Relaxed crystal structures

Rb2CuCl4 (P21/c), relaxed in r2SCAN+rVV10:
{"group": "P2_1/c", "cell": {"a": 4.393, "b": 12.015, "c": 7.767, "beta": 90.66}, "sites": [["Rb", "4e", 0.4753, 0.3246, 0.0896], ["Cu", "2a", 0, 0, 0], ["Cl", "4e", 0.9788, 0.1754, 0.8924], ["Cl", "4e", 0.3379, 0.0583, 0.2121]]}

RbKCuBr4 (P21), relaxed in r2SCAN+rVV10:
{"group": "P2_1", "cell": {"a": 4.52, "b": 12.457, "c": 8.051, "beta": 91.13}, "sites": [["Rb", "2a", 0.4706, 0.3256, 0.8445], ["K", "2a", 0.5278, 0.6777, 0.6572], ["Cu", "2a", -0.0069, 0.0006, 0.7426], ["Br", "2a", 0.9767, 0.1802, 0.6294], ["Br", "2a", 0.0229, 0.8189, 0.8462], ["Br", "2a", 0.328, 0.0612, 0.9711], ["Br", "2a", 0.6091, 0.9452, 0.5367]]}

Rb2CuPdCl6 (P21), relaxed in r2SCAN+rVV10:
{"group": "P2_1", "cell": {"a": 4.324, "b": 14.026, "c": 8.679, "beta": 97.3}, "sites": [["Rb", "2a", 0.8162, 0.1701, 0.3067], ["Rb", "2a", 0.1942, 0.8354, 0.1877], ["Cu", "2a", 0.2512, 0.0511, 0.8992], ["Pd", "2a", 0.7562, 0.9535, 0.6002], ["Cl", "2a", 0.2949, 0.1967, 0.0071], ["Cl", "2a", 0.6904, 0.8033, 0.4913], ["Cl", "2a", 0.6627, 0.9929, 0.0563], ["Cl", "2a", 0.3581, 0.0134, 0.425], ["Cl", "2a", 0.8551, 0.1031, 0.7114], ["Cl", "2a", 0.1554, 0.9026, 0.7885]]}
